Relaxed crystal structures

Mn5Ni2Bi4 (F-43m), relaxed in r2SCAN:
{"group": "F-43m", "cell": {"a": 12.141}, "sites": [["Bi", "4c", 0.25, 0.25, 0.25], ["Bi", "4d", 0.75, 0.75, 0.75], ["Bi", "24f", 0.2866, 0, 0], ["Mn", "24g", 0.0014, 0.25, 0.25], ["Ni", "16e", 0.1192, 0.1192, 0.1192], ["Mn", "16e", 0.9142, 0.9142, 0.9142]]}

Mn3FeBi4 (P-3m1), relaxed in r2SCAN:
{"group": "P-3m1", "cell": {"a": 4.349, "c": 11.568}, "sites": [["Fe", "1a", 0, 0, 0], ["Mn", "2c", 0, 0, 0.2418], ["Mn", "1b", 0, 0, 0.5], ["Bi", "2d", "1/3", "2/3", 0.1155], ["Bi", "2d", "1/3", "2/3", 0.6298]]}

Mn5FeBi6 (R-3), relaxed in r2SCAN:
{"group": "R-3", "cell": {"a": 7.503, "c": 17.573}, "sites": [["Fe", "3a", 0, 0, 0], ["Mn", "6c", 0, 0, 0.1627], ["Mn", "6c", 0, 0, 0.3323], ["Mn", "3b", 0, 0, 0.5], ["Bi", "18f", 0.3315, 0.0002, 0.0823]]}

Mn5FeBi3Sb3 (R3), relaxed in r2SCAN:
{"group": "R3", "cell": {"a": 7.342, "c": 17.337}, "sites": [["Fe", "3a", 0, 0, 0.996], ["Mn", "3a", 0, 0, 0.1662], ["Mn", "3a", 0, 0, 0.3305], ["Mn", "3a", 0, 0, 0.5025], ["Mn", "3a", 0, 0, 0.6648], ["Mn", "3a", 0, 0, 0.8396], ["Bi", "9b", 0.3316, 0.0006, 0.0823], ["Sb", "9b", 0.6687, -0.0001, 0.9179]]}

Mn7CoBi4Sb4 (P-1), relaxed in r2SCAN:
{"group": "P-1", "cell": {"a": 7.192, "b": 7.195, "c": 8.428, "alpha": 72.91, "beta": 73.06, "gamma": 61.17}, "sites": [["Co", "1a", 0, 0, 0], ["Mn", "2i", 0.7662, 0.7518, 0.1178], ["Mn", "2i", 0.5115, 0.4884, 0.2405], ["Mn", "2i", 0.2648, 0.2381, 0.3729], ["Mn", "1b", 0, 0, 0.5], ["Sb", "2i", 0.7224, 0.0389, 0.3041], ["Sb", "2i", 0.2073, 0.5465, 0.0637], ["Bi", "2i", 0.7069, 0.0526, 0.8141], ["Bi", "2i", 0.2082, 0.5403, 0.5618]]}

Mn7CoBi4Sb4 (C2/m), relaxed in r2SCAN:
{"group": "C2/m", "cell": {"a": 13.733, "b": 4.206, "c": 13.73, "beta": 115.5}, "sites": [["Co", "2a", 0, 0, 0], ["Mn", "4i", 0.8716, 0, 0.1097], ["Mn", "4i", 0.7437, 0, 0.2433], ["Mn", "4i", 0.6196, 0, 0.3646], ["Mn", "2d", 0, 0.5, 0.5], ["Sb", "4i", 0.0992, 0, 0.219], ["Sb", "4i", 0.3651, 0, 0.9763], ["Bi", "4i", 0.8517, 0, 0.4785], ["Bi", "4i", 0.6087, 0, 0.735]]}
